Relaxed surfaces of LaBiOS2 (P4/nmm)

Miller indices refer to the conventional cell with roughly a = 4.1 Å, c = 14.2 Å. A slab's termination, or an adsorbate's site, needn't be the most stable one. Unless it was free, the lattice is the bulk crystal's, which may come from another functional.

A (001) slab (2 Bi, 2 La, 2 O and 4 S atoms), relaxed in r2SCAN+rVV10:
10
Lattice="4.0388 0 0 0 4.0388 0 0 0 26.6217" pbc="T T F"
S 1.01 1.01 8.01
Bi 3.029 3.029 8.207
S 3.029 3.029 10.668
La 1.01 1.01 12.06
O 3.029 1.01 13.311
O 1.01 3.029 13.311
La 3.029 3.029 14.562
S 1.01 1.01 15.954
Bi 1.01 1.01 18.415
S 3.029 3.029 18.611

A (001) slab (4 Bi, 4 La, 4 O and 8 S atoms), relaxed in r2SCAN+rVV10 with the first 12 atoms held:
20
Lattice="4.0388 0 0 0 4.0388 0 0 0 40.6148" pbc="T T F"
O 3.029 1.01 13.311
O 1.01 3.029 13.311
La 3.029 3.029 14.561
S 1.01 1.01 15.973
Bi 1.01 1.01 18.486
S 3.029 3.029 18.802
S 1.01 1.01 21.813
Bi 3.029 3.029 22.129
S 3.029 3.029 24.642
La 1.01 1.01 26.054
O 3.029 1.01 27.304
O 1.01 3.029 27.304
S 1.01 1.01 8.01
Bi 3.029 3.029 8.207
S 3.029 3.029 10.668
La 1.01 1.01 12.06
La 3.029 3.029 28.555
S 1.01 1.01 29.947
Bi 1.01 1.01 32.408
S 3.029 3.029 32.604
